Relaxed surfaces of RuIr2Zn9 (P-3m1)

Miller indices refer to the conventional cell with roughly a = 4.2 Å, c = 10.4 Å. A slab's termination, or an adsorbate's site, needn't be the most stable one. Unless it was free, the lattice is the bulk crystal's, which may come from another functional.

A (0001) slab (4 Ir, 2 Ru and 18 Zn atoms), relaxed in r2SCAN with the first 10 atoms held:
24
Lattice="4.2522 0 0 0 7.365 0 0 0 24.8444" pbc="T T F"
Zn 0 2.455 10.713
Zn 2.126 6.137 10.713
Zn 2.126 1.227 11.56
Zn 0 4.91 11.56
Ru 0 0 12.422
Ru 2.126 3.682 12.422
Zn 0 2.455 13.285
Zn 2.126 6.137 13.285
Zn 2.126 1.227 14.132
Zn 0 4.91 14.132
Zn 0 7.269 7.581
Zn 2.126 5.837 7.984
Zn 0 2.467 8.11
Ir 2.126 0.983 8.872
Ir 0 4.919 9.05
Zn 2.126 3.516 9.424
Zn 0 0.016 9.991
Zn 2.126 3.667 14.853
Zn 0 0.166 15.421
Ir 2.126 6.129 15.794
Ir 0 2.699 15.973
Zn 2.126 1.215 16.735
Zn 0 5.21 16.86
Zn 2.126 3.779 17.263

A (0001) slab (2 Ir, 1 Ru and 9 Zn atoms), relaxed in r2SCAN with the first 4 atoms held:
12
Lattice="4.2522 0 0 -2.1261 3.6825 0 0 0 23.9786" pbc="T T F"
Zn 0 2.455 10.713
Zn 2.126 1.227 11.56
Ru 0 0 12.422
Zn 0 2.455 13.285
Zn 0 0 7.533
Zn 0 2.455 7.993
Ir 2.126 1.227 8.805
Zn 0 0 9.953
Zn 2.126 1.227 14.122
Zn 0 0 15.294
Ir 0 2.455 15.753
Zn 2.126 1.227 16.699

A (10-10) slab (6 Ir, 3 Ru and 27 Zn atoms), relaxed in r2SCAN with the first 12 atoms held:
36
Lattice="4.2522 0 0 0 10.4244 0 0 0 24.2399" pbc="T T F"
Zn 2.126 1.71 10.892
Zn 2.126 4.346 10.892
Ir 2.126 6.96 10.892
Zn 2.126 9.562 10.892
Ru 0 0 12.12
Zn 0 2.602 12.12
Zn 0 5.212 12.12
Zn 0 7.822 12.12
Zn 2.126 0.863 13.347
Ir 2.126 3.465 13.347
Zn 2.126 6.078 13.347
Zn 2.126 8.715 13.347
Zn 2.126 5.967 6.863
Zn 0 4.573 7.428
Zn 0 9.716 7.411
Zn 0 1.8 7.481
Ir 0 7.082 7.527
Zn 2.126 8.388 7.976
Zn 2.126 3.121 8.212
Ru 2.126 0.512 8.42
Ir 0 3.278 9.683
Zn 0 5.856 9.695
Zn 0 8.406 9.723
Zn 0 0.674 9.771
Zn 0 2.018 14.517
Zn 0 4.569 14.545
Zn 0 9.75 14.469
Ir 0 7.146 14.557
Ru 2.126 9.912 15.82
Zn 2.126 7.304 16.028
Zn 2.126 2.036 16.264
Ir 0 3.343 16.713
Zn 0 0.708 16.829
Zn 0 5.852 16.812
Zn 0 8.624 16.759
Zn 2.126 4.458 17.377

A (10-12) slab (8 Ir, 4 Ru and 36 Zn atoms), relaxed in r2SCAN with the first 18 atoms held:
48
Lattice="4.2522 0 0 0 12.7637 0 0 0 26.4471" pbc="T T F"
Zn 0 0.007 11.72
Ir 2.126 2.143 11.726
Zn 0 4.284 11.736
Ru 2.126 6.389 11.72
Zn 0 8.494 11.704
Ir 2.126 10.635 11.714
Zn 2.126 0.006 13.222
Zn 0 2.139 13.226
Zn 2.126 4.268 13.227
Zn 0 6.385 13.22
Zn 2.126 8.514 13.221
Zn 0 10.647 13.225
Ir 0 0.018 14.733
Zn 2.126 2.16 14.743
Ru 0 4.264 14.727
Zn 2.126 6.369 14.711
Ir 0 8.51 14.721
Zn 2.126 10.646 14.727
Zn 2.126 0.381 7.495
Zn 2.126 8.177 7.523
Zn 0 2.139 7.596
Zn 2.126 4.406 7.571
Zn 0 6.483 7.564
Zn 2.126 10.651 8.61
Ru 0 8.717 8.717
Ir 0 12.627 8.673
Ir 0 4.307 8.804
Zn 0 2.063 10.145
Zn 0 6.51 10.138
Zn 2.126 0.102 10.176
Zn 2.126 4.232 10.199
Zn 2.126 8.428 10.179
Zn 0 10.685 10.254
Zn 0 6.421 16.248
Zn 2.126 12.732 16.193
Zn 0 2.225 16.268
Zn 2.126 4.143 16.309
Zn 2.126 8.591 16.302
Zn 0 10.551 16.271
Ir 2.126 6.347 17.643
Ru 2.126 1.936 17.73
Zn 0 0.003 17.837
Ir 2.126 10.79 17.774
Zn 0 2.476 18.924
Zn 2.126 4.17 18.884
Zn 0 6.247 18.876
Zn 2.126 8.514 18.851
Zn 0 10.272 18.952

A (01-11) slab (12 Ir, 6 Ru and 54 Zn atoms), relaxed in r2SCAN with the first 30 atoms held:
72
Lattice="8.5043 0 0 -2.1261 11.0558 0 0 0 24.8551" pbc="T T F"
Zn 0 2.43 10.701
Zn 4.252 2.43 10.701
Zn 2.126 6.141 10.691
Zn 6.378 6.141 10.691
Zn 0 9.853 10.682
Zn 4.252 9.853 10.682
Zn 0 0.004 11.557
Zn 4.252 0.004 11.557
Zn 2.126 3.68 11.561
Zn 6.378 3.68 11.561
Zn 0 7.366 11.56
Zn 4.252 7.366 11.56
Ru 2.126 1.227 12.428
Ru 6.378 1.227 12.428
Ir 0 4.902 12.431
Ir 4.252 4.902 12.431
Ir 2.126 8.607 12.424
Ir 6.378 8.607 12.424
Zn 0 2.449 13.298
Zn 4.252 2.449 13.298
Zn 2.126 6.142 13.295
Zn 6.378 6.142 13.295
Zn 0 9.829 13.294
Zn 4.252 9.829 13.294
Zn 0 0.023 14.154
Zn 4.252 0.023 14.154
Zn 2.126 3.656 14.173
Zn 6.378 3.656 14.173
Zn 0 7.368 14.164
Zn 4.252 7.368 14.164
Zn 6.437 1.171 7.577
Zn 4.261 4.871 7.583
Zn 2.035 8.596 7.571
Zn 4.135 2.285 7.987
Zn 1.934 6.022 7.985
Zn 4.397 9.658 7.985
Zn 0.106 2.551 8.096
Zn 6.476 6.185 8.11
Zn -0.165 9.932 8.09
Ir 6.271 3.609 8.898
Ir 4.13 7.237 8.909
Ru 2.252 10.919 8.918
Ru 8.371 0.075 9.045
Ir 2.228 3.71 9.033
Ir 0.062 7.451 9.021
Zn 2.165 1.168 9.416
Zn -0.049 4.894 9.524
Zn 6.312 8.576 9.511
Zn 6.312 1.256 9.987
Zn 4.307 4.901 9.977
Zn 2.18 8.584 9.967
Zn 2.192 1.197 14.868
Zn 4.199 4.925 14.888
Zn 2.071 8.608 14.878
Zn 0.066 4.932 15.344
Zn 6.427 8.615 15.331
Zn 6.34 1.285 15.439
Ru 0.133 2.378 15.81
Ir 6.317 6.058 15.834
Ir 4.151 9.799 15.823
Ru 4.127 2.59 15.937
Ir 2.249 6.272 15.946
Ir 0.107 9.9 15.957
Zn -0.098 7.323 16.745
Zn 6.543 3.577 16.766
Zn 6.272 10.957 16.759
Zn 4.369 0.168 16.868
Zn 1.981 3.851 16.87
Zn 4.445 7.487 16.87
Zn 2.067 1.282 17.278
Zn 4.343 4.913 17.284
Zn 2.117 8.638 17.272

A (10-13) slab (10 Ir, 5 Ru and 45 Zn atoms), relaxed in r2SCAN with the first 22 atoms held:
60
Lattice="4.2522 0 0 2.1261 15.1893 0 0 0 26.8479" pbc="T T F"
Zn 2.126 12.21 11.207
Ir 2.126 5.669 11.43
Zn 4.252 14.297 11.63
Zn 4.252 7.767 11.864
Zn 4.252 1.197 12.056
Ru 2.126 9.833 12.265
Zn 2.126 3.279 12.473
Zn 4.252 11.899 12.666
Zn 4.252 5.368 12.899
Ir 2.126 13.996 13.1
Zn 2.126 7.455 13.322
Zn 2.126 0.899 13.528
Zn 4.252 9.532 13.734
Ir 4.252 2.991 13.957
Zn 2.126 11.618 14.157
Zn 2.126 5.088 14.391
Zn 4.252 13.708 14.583
Ru 4.252 7.154 14.792
Zn 4.252 0.6 15
Zn 2.126 9.22 15.193
Zn 2.126 2.69 15.427
Ir 4.252 11.318 15.627
Zn 2.126 5.08 7.053
Zn 4.252 6.493 7.288
Zn 2.125 7.938 7.627
Zn 2.126 2.359 7.68
Zn 4.253 10.83 7.903
Ir 4.252 3.998 7.974
Zn 2.126 12.71 8.261
Zn 4.252 15.042 8.628
Ir 4.251 8.542 8.9
Ru 4.252 1.781 9.237
Zn 2.126 10.271 9.378
Zn 2.126 4.08 9.504
Ru 4.253 12.645 9.59
Zn 4.252 5.999 9.807
Zn 2.126 14.492 10.118
Zn 2.125 7.911 10.301
Ir 2.126 1.588 10.573
Zn 4.252 10.227 10.831
Zn 4.252 3.667 11.013
Zn 4.253 4.824 15.903
Zn 2.126 6.744 16.211
Zn 2.126 13.412 16.153
Ir 2.126 0.299 16.51
Zn 4.252 9.063 16.683
Zn 4.253 2.467 16.846
Ru 2.128 4.351 17.449
Zn 2.126 10.947 17.417
Zn 4.252 12.957 17.454
Zn 4.251 6.763 17.73
Zn 4.252 0.224 18.116
Ir 2.126 8.448 18.055
Zn 2.126 2.037 18.411
Zn 4.254 4.261 18.767
Ir 2.127 13.038 18.905
Zn 2.126 6.187 19.13
Zn 4.253 9.275 19.265
Zn 4.253 14.559 19.361
Zn 4.252 11.826 19.779

A (01-14) slab (10 Ir, 5 Ru and 45 Zn atoms), relaxed in r2SCAN with the first 12 atoms held:
60
Lattice="4.2522 0 0 0 18.0455 0 0 0 22.9744" pbc="T T F"
Zn 0 1.503 11.49
Ir 2.126 3.003 11.496
Zn 0 4.515 11.485
Zn 2.126 6.017 11.487
Zn 0 7.519 11.49
Ir 2.126 9.03 11.479
Zn 0 10.531 11.484
Zn 2.126 12.048 11.465
Zn 0 13.539 11.482
Ru 2.126 15.04 11.487
Zn 0 16.54 11.492
Zn 2.126 18.031 11.51
Zn 0 7.643 7.031
Zn 0 10.448 7.002
Zn 0 13.642 7.029
Zn 0 1.603 7.06
Zn 0 4.424 7.068
Zn 0 16.409 7.053
Zn 2.126 6.071 7.288
Zn 2.126 12.026 7.302
Zn 2.126 18.022 7.306
Ir 2.126 3.013 7.437
Ru 2.126 9.049 7.436
Ir 2.126 15.023 7.456
Ru 0 12.02 9.208
Ir 0 18.034 9.239
Zn 0 3.006 9.315
Ir 0 6.044 9.254
Zn 0 9.063 9.278
Zn 2.126 1.473 9.429
Zn 2.126 4.551 9.422
Zn 2.126 7.514 9.425
Zn 2.126 10.564 9.431
Zn 2.126 13.498 9.44
Zn 0 15.014 9.351
Zn 2.126 16.562 9.442
Zn 2.126 1.47 13.543
Zn 2.126 4.52 13.549
Zn 2.126 10.561 13.546
Zn 2.126 13.518 13.532
Zn 2.126 16.581 13.535
Zn 2.126 7.483 13.552
Zn 0 15.066 13.623
Zn 0 2.97 13.696
Ir 0 5.989 13.72
Zn 0 9.027 13.66
Ir 0 12.045 13.735
Ru 0 0.014 13.766
Ru 2.126 2.985 15.538
Ir 2.126 9.021 15.538
Ir 2.126 15.056 15.519
Zn 2.126 0.008 15.673
Zn 2.126 5.962 15.686
Zn 2.126 12.057 15.668
Zn 0 4.391 15.943
Zn 0 7.61 15.907
Zn 0 10.431 15.915
Zn 0 13.671 15.921
Zn 0 16.438 15.945
Zn 0 1.586 15.973

A (11-20) slab (10 Ir, 5 Ru and 45 Zn atoms), relaxed in r2SCAN with the first 12 atoms held:
60
Lattice="7.365 0 0 0 10.4244 0 0 0 22.9243" pbc="T T F"
Ru 0 0 11.462
Zn 2.455 0.863 11.462
Zn 4.91 1.71 11.462
Zn 0 2.602 11.462
Ir 2.455 3.465 11.462
Zn 4.91 4.346 11.462
Zn 0 5.212 11.462
Zn 2.455 6.078 11.462
Ir 4.91 6.96 11.462
Zn 0 7.822 11.462
Zn 2.455 8.715 11.462
Zn 4.91 9.562 11.462
Zn 2.368 0.965 7.031
Zn 0.071 2.553 6.999
Zn 4.82 4.367 7.033
Zn 2.545 6.058 7.033
Zn 7.294 7.871 6.999
Zn 4.997 9.459 7.031
Zn 4.981 1.68 7.275
Zn 0 5.212 7.253
Zn 2.384 8.744 7.275
Ru 0 0 7.417
Ir 2.416 3.509 7.415
Ir 4.949 6.915 7.415
Ru 3.682 0 9.178
Zn 1.212 1.74 9.296
Ir 6.145 3.438 9.254
Zn 3.682 5.212 9.279
Ir 1.22 6.987 9.254
Zn 6.153 8.685 9.296
Zn 6.116 0.848 9.422
Zn 3.701 2.585 9.377
Zn 1.198 4.391 9.412
Zn 6.167 6.034 9.412
Zn 3.664 7.839 9.377
Zn 1.248 9.577 9.422
Zn 6.116 0.848 13.503
Zn 3.701 2.585 13.548
Zn 1.198 4.391 13.512
Zn 6.167 6.034 13.512
Zn 3.664 7.839 13.548
Zn 1.248 9.577 13.503
Zn 1.212 1.74 13.628
Zn 3.682 5.212 13.646
Zn 6.153 8.685 13.628
Ru 3.682 0 13.746
Ir 6.145 3.438 13.67
Ir 1.22 6.987 13.67
Ru 0 0 15.507
Ir 2.416 3.509 15.509
Ir 4.949 6.915 15.509
Zn 4.981 1.68 15.649
Zn 2.384 8.744 15.649
Zn 0 5.212 15.671
Zn 2.368 0.965 15.894
Zn 0.071 2.553 15.926
Zn 4.82 4.367 15.891
Zn 2.545 6.058 15.891
Zn 7.294 7.871 15.926
Zn 4.997 9.459 15.894

A (12-34) slab (18 Ir, 9 Ru and 81 Zn atoms), relaxed in r2SCAN with the first 36 atoms held:
108
Lattice="11.2502 0 0 -4.8215 11.818 0 0 0 24.2679" pbc="T T F"
Ru 0 0 10.906
Zn 2.411 0.979 10.909
Zn 4.821 1.945 10.919
Zn 7.232 2.951 10.908
Ir 9.643 3.93 10.911
Zn 0.804 4.927 10.905
Zn 3.214 5.909 10.906
Zn 5.625 6.891 10.908
Ir -3.214 7.888 10.901
Zn -0.804 8.867 10.904
Zn 1.607 9.873 10.893
Zn 4.018 10.839 10.903
Ru 7.232 0.656 12.134
Zn 9.643 1.635 12.137
Zn 0.804 2.601 12.147
Zn 3.214 3.607 12.136
Ir 5.625 4.586 12.139
Zn 8.036 5.582 12.133
Zn -0.804 6.565 12.134
Zn 1.607 7.547 12.135
Ir 4.018 8.543 12.129
Zn 6.429 9.523 12.132
Zn -2.411 10.528 12.121
Zn 0 11.494 12.131
Zn 4.821 11.184 13.349
Zn 0.804 0.332 13.359
Ru 3.214 1.311 13.362
Zn 5.625 2.291 13.365
Zn 8.036 3.257 13.375
Zn -0.804 4.262 13.364
Ir 1.607 5.242 13.366
Zn 4.018 6.238 13.36
Zn 6.429 7.22 13.362
Zn -2.411 8.203 13.363
Ir 0 9.199 13.357
Zn 2.411 10.178 13.36
Zn -0.817 4.277 6.742
Zn -2.27 8.246 6.748
Zn 5.09 11.311 6.875
Zn 4.834 8.707 7.205
Ru 7.161 9.871 7.237
Zn 7.902 1.101 7.251
Zn 6.424 4.895 7.411
Zn 5.648 0.026 7.516
Ir 10.335 1.898 7.482
Zn 1.346 2.987 7.457
Zn 4.056 3.946 7.514
Ir 8.764 5.925 7.526
Zn -0.135 6.798 7.473
Zn 2.485 7.906 7.529
Zn -1.714 10.675 7.47
Zn 0.926 0.345 8.318
Zn 3.678 1.496 8.309
Zn 2.139 5.473 8.338
Ru 3.106 10.477 8.344
Ir 6.072 2.479 8.446
Zn 8.532 3.476 8.373
Ir 4.569 6.428 8.432
Zn 6.944 7.619 8.406
Zn 0.656 9.479 8.361
Zn 5.658 10.042 9.251
Zn 9.126 1.162 9.632
Zn -3.069 10.072 9.624
Zn 0.109 2.442 9.729
Ir 2.54 3.323 9.689
Zn 7.5 5.432 9.735
Zn -1.358 6.315 9.709
Ir 1.014 7.328 9.702
Zn 3.504 8.349 9.733
Ru -0.683 11.226 9.713
Zn 6.6 0.355 9.77
Zn 4.969 4.325 9.792
Zn 7.864 0.956 14.498
Zn 6.139 4.78 14.535
Zn 2.143 7.697 14.533
Zn 4.674 8.805 14.476
Zn -1.716 10.687 14.539
Zn 5.339 0.15 14.636
Ru 10.325 1.903 14.555
Zn 1.462 3.058 14.644
Ir 8.629 5.802 14.566
Zn -0.249 6.814 14.559
Ir 7.103 9.807 14.579
Zn 3.985 3.088 15.017
Ir 5.074 6.702 15.836
Ir 3.571 10.65 15.822
Zn 2.288 0.967 15.95
Ru 6.537 2.653 15.924
Zn 8.987 3.65 15.907
Zn 2.699 5.51 15.861
Zn 7.504 7.656 15.93
Zn 1.111 9.654 15.895
Zn 5.965 11.634 15.959
Zn 7.158 5.223 16.739
Ir 0.879 7.204 16.741
Zn 8.817 1.285 16.752
Zn 0.106 2.454 16.798
Zn -1.472 6.332 16.795
Zn 5.587 9.183 16.754
Zn -2.954 10.142 16.811
Ir -0.692 11.231 16.786
Zn 3.219 8.234 16.857
Zn 6.563 0.21 17.017
Ru 2.482 3.258 17.031
Zn 4.809 4.422 17.063
Zn 4.553 1.818 17.393
Zn 0.663 4.883 17.52
Zn -0.79 8.853 17.526

A (0001) slab with C added as an adsorbate (1 C, 8 Ir, 4 Ru and 36 Zn atoms), relaxed in r2SCAN with the first 34 atoms held:
49
Lattice="4.2522 7.365 0 -4.2522 7.365 0 0 0 24.8444" pbc="T T F"
Zn 0 7.269 6.331
Zn 0 14.634 6.331
Zn -2.126 5.837 6.734
Zn 2.126 5.837 6.734
Zn 0 2.467 6.86
Zn 0 9.832 6.86
Ir -2.126 8.348 7.622
Ir 2.126 8.348 7.622
Ir 0 4.919 7.8
Ir 0 12.284 7.8
Zn -2.126 10.881 8.174
Zn 2.126 10.881 8.174
Zn 0 0.016 8.741
Zn 0 7.381 8.741
Zn 0 2.455 9.463
Zn -2.126 6.137 9.463
Zn 2.126 6.137 9.463
Zn 0 9.82 9.463
Zn 0 4.91 10.31
Zn -2.126 8.592 10.31
Zn 2.126 8.592 10.31
Zn 0 12.275 10.31
Ru 0 0 11.172
Ru -2.126 3.682 11.172
Ru 2.126 3.682 11.172
Ru 0 7.365 11.172
Zn 0 2.455 12.035
Zn -2.126 6.137 12.035
Zn 2.126 6.137 12.035
Zn 0 9.82 12.035
Zn 0 4.91 12.882
Zn -2.126 8.592 12.882
Zn 2.126 8.592 12.882
Zn 0 12.275 12.882
Zn -2.061 3.585 13.675
Zn -2.137 10.981 13.656
Zn 0.088 7.3 13.899
Zn -4.154 7.47 13.921
Ir -1.991 5.967 14.561
Ir 2.215 6.067 14.553
Ir 0.106 9.728 14.595
Ir 0.762 2.211 15.308
Zn 0.132 4.801 15.517
Zn 2.33 8.499 15.502
Zn -1.521 8.105 15.82
Zn 0.097 13.093 15.832
Zn -1.51 11.165 16.015
C -0.736 2.83 16.14
Zn 1.721 11.189 16.098

A (0001) slab with C added as an adsorbate (1 C, 8 Ir, 4 Ru and 36 Zn atoms), relaxed in r2SCAN with the first 34 atoms held:
49
Lattice="4.2522 7.365 0 -4.2522 7.365 0 0 0 24.8444" pbc="T T F"
Zn 0 7.269 6.331
Zn 0 14.634 6.331
Zn -2.126 5.837 6.734
Zn 2.126 5.837 6.734
Zn 0 2.467 6.86
Zn 0 9.832 6.86
Ir -2.126 8.348 7.622
Ir 2.126 8.348 7.622
Ir 0 4.919 7.8
Ir 0 12.284 7.8
Zn -2.126 10.881 8.174
Zn 2.126 10.881 8.174
Zn 0 0.016 8.741
Zn 0 7.381 8.741
Zn 0 2.455 9.463
Zn -2.126 6.137 9.463
Zn 2.126 6.137 9.463
Zn 0 9.82 9.463
Zn 0 4.91 10.31
Zn -2.126 8.592 10.31
Zn 2.126 8.592 10.31
Zn 0 12.275 10.31
Ru 0 0 11.172
Ru -2.126 3.682 11.172
Ru 2.126 3.682 11.172
Ru 0 7.365 11.172
Zn 0 2.455 12.035
Zn -2.126 6.137 12.035
Zn 2.126 6.137 12.035
Zn 0 9.82 12.035
Zn 0 4.91 12.882
Zn -2.126 8.592 12.882
Zn 2.126 8.592 12.882
Zn 0 12.275 12.882
Zn 2.126 10.937 13.599
Zn 2.126 3.729 13.7
Zn -4.174 7.435 14.023
Zn -0.078 7.435 14.023
Ir -2.126 5.935 14.563
Ir 2.126 6.345 14.593
Ir 0.018 2.574 14.67
Ir -0.018 9.939 14.67
Zn -2.126 8.275 15.495
Zn 2.126 8.677 15.516
Zn 0.054 5.058 15.642
Zn -0.054 12.423 15.642
Zn -2.126 3.746 16.013
C 2.126 5.187 16.067
Zn -2.126 10.566 16.215

A (0001) slab with CH3 added as an adsorbate (1 C, 3 H, 8 Ir, 4 Ru and 36 Zn atoms), relaxed in r2SCAN with the first 34 atoms held:
52
Lattice="4.2522 7.365 0 -4.2522 7.365 0 0 0 24.8444" pbc="T T F"
Zn 0 7.269 6.331
Zn 0 14.634 6.331
Zn -2.126 5.837 6.734
Zn 2.126 5.837 6.734
Zn 0 2.467 6.86
Zn 0 9.832 6.86
Ir -2.126 8.348 7.622
Ir 2.126 8.348 7.622
Ir 0 4.919 7.8
Ir 0 12.284 7.8
Zn -2.126 10.881 8.174
Zn 2.126 10.881 8.174
Zn 0 0.016 8.741
Zn 0 7.381 8.741
Zn 0 2.455 9.463
Zn -2.126 6.137 9.463
Zn 2.126 6.137 9.463
Zn 0 9.82 9.463
Zn 0 4.91 10.31
Zn -2.126 8.592 10.31
Zn 2.126 8.592 10.31
Zn 0 12.275 10.31
Ru 0 0 11.172
Ru -2.126 3.682 11.172
Ru 2.126 3.682 11.172
Ru 0 7.365 11.172
Zn 0 2.455 12.035
Zn -2.126 6.137 12.035
Zn 2.126 6.137 12.035
Zn 0 9.82 12.035
Zn 0 4.91 12.882
Zn -2.126 8.592 12.882
Zn 2.126 8.592 12.882
Zn 0 12.275 12.882
Zn 2.126 11.029 13.599
Zn -2.126 11.03 13.729
Zn 0.008 0.118 14.124
Zn -0.008 7.483 14.124
Ir 2.126 6.126 14.511
Ir -2.126 6.088 14.552
Ir -0.021 2.635 14.67
Ir 0.021 10 14.67
Zn -2.126 8.554 15.445
Zn 2.126 8.542 15.482
Zn 0.025 5.137 15.556
Zn -0.025 12.502 15.556
Zn -2.126 3.725 16.009
Zn 2.126 3.699 16.271
C 2.126 3.876 18.24
H 1.24 4.413 18.58
H -1.24 11.778 18.58
H -2.126 10.246 18.687

A (0001) slab (8 Ir, 4 Ru and 36 Zn atoms), relaxed in r2SCAN with the first 34 atoms held:
48
Lattice="4.2522 7.365 0 -4.2522 7.365 0 0 0 24.8444" pbc="T T F"
Zn 0 7.269 6.331
Zn 0 14.634 6.331
Zn -2.126 5.837 6.734
Zn 2.126 5.837 6.734
Zn 0 2.467 6.86
Zn 0 9.832 6.86
Ir -2.126 8.348 7.622
Ir 2.126 8.348 7.622
Ir 0 4.919 7.8
Ir 0 12.284 7.8
Zn -2.126 10.881 8.174
Zn 2.126 10.881 8.174
Zn 0 0.016 8.741
Zn 0 7.381 8.741
Zn 0 2.455 9.463
Zn -2.126 6.137 9.463
Zn 2.126 6.137 9.463
Zn 0 9.82 9.463
Zn 0 4.91 10.31
Zn -2.126 8.592 10.31
Zn 2.126 8.592 10.31
Zn 0 12.275 10.31
Ru 0 0 11.172
Ru -2.126 3.682 11.172
Ru 2.126 3.682 11.172
Ru 0 7.365 11.172
Zn 0 2.455 12.035
Zn -2.126 6.137 12.035
Zn 2.126 6.137 12.035
Zn 0 9.82 12.035
Zn 0 4.91 12.882
Zn -2.126 8.592 12.882
Zn 2.126 8.592 12.882
Zn 0 12.275 12.882
Zn -2.126 11.025 13.612
Zn 2.126 11.019 13.608
Zn 0.003 0.133 14.143
Zn -0.003 7.498 14.143
Ir -2.126 6.097 14.547
Ir 2.126 6.104 14.544
Ir 0.001 2.662 14.721
Ir -0.001 10.027 14.721
Zn -2.126 8.546 15.484
Zn 2.126 8.55 15.486
Zn 0.005 5.175 15.609
Zn -0.005 12.54 15.609
Zn 2.126 3.741 16.022
Zn -2.126 3.75 16.017
